Tetragonal Na4OsN2S from first principles

This crystal was built from Na4ReN2S (P4/mmm; itself a randomly generated crystal) by replacing Re by Os.

Method
We optimised the atoms and lattice with plane-wave r2SCAN in VASP, keeping the symmetry. For comparison we relaxed it with PBEsol (GPAW) and the machine-learned potential MACE-MPA-0.

Computing times, on virtual CPUs of a shared Intel Xeon server
Method | k-points | One run
r2SCAN (VASP) | 9×9×4 | not given
r2SCAN (GPAW) | 9×9×4 | 3.3 min on 6 CPUs
PBEsol (GPAW) | 9×9×4 | 3.6 min on 2 CPUs
SCAN (VASP) | 9×9×4 | not given
MACE-MPA-0 | n/a | under 1 s on 1 CPU
One run is the wall time to compute the 8-atom cell from scratch, at fixed geometry with those k-points, plus any analysis of its bands, orbitals and charges, which differs between methods.

A machine-learned potential finds that this structure, once disturbed, distorts and gains at least 32 meV per atom. The formation energy's elemental references include the S8 molecule. The density of states is a broadened average over interpolated bands, and can be 20% or more from the value at the Fermi level itself.

Structure
The crystal is tetragonal (P4/mmm). Its primitive cell in extended XYZ format, in Å:
8
Lattice="3.87 0 0 0 3.87 0 0 0 8.6524" pbc="T T T"
N 0 1.935 4.326
N 1.935 0 4.326
Na 1.935 1.935 1.237
Na 0 0 2.85
Na 0 0 5.803
Na 1.935 1.935 7.416
S 0 0 0
Os 1.935 1.935 4.326

Properties
Property | Method and value
Formation energy (eV/atom) | r2SCAN gives −0.475, PBEsol gives −0.369, MACE-MPA-0 gives −0.323
Volume per atom (Å³) | r2SCAN gives 16.20, PBEsol gives 16.14, MACE-MPA-0 gives 17.18
Density of states at E_F (states/eV per atom) | r2SCAN gives 0.15, PBEsol gives 0.17

It has no band gap in r2SCAN, and the states at the Fermi level are mainly Os d and N p.

Stability
At 0 K, MACE-MPA-0 finds it unstable against strain.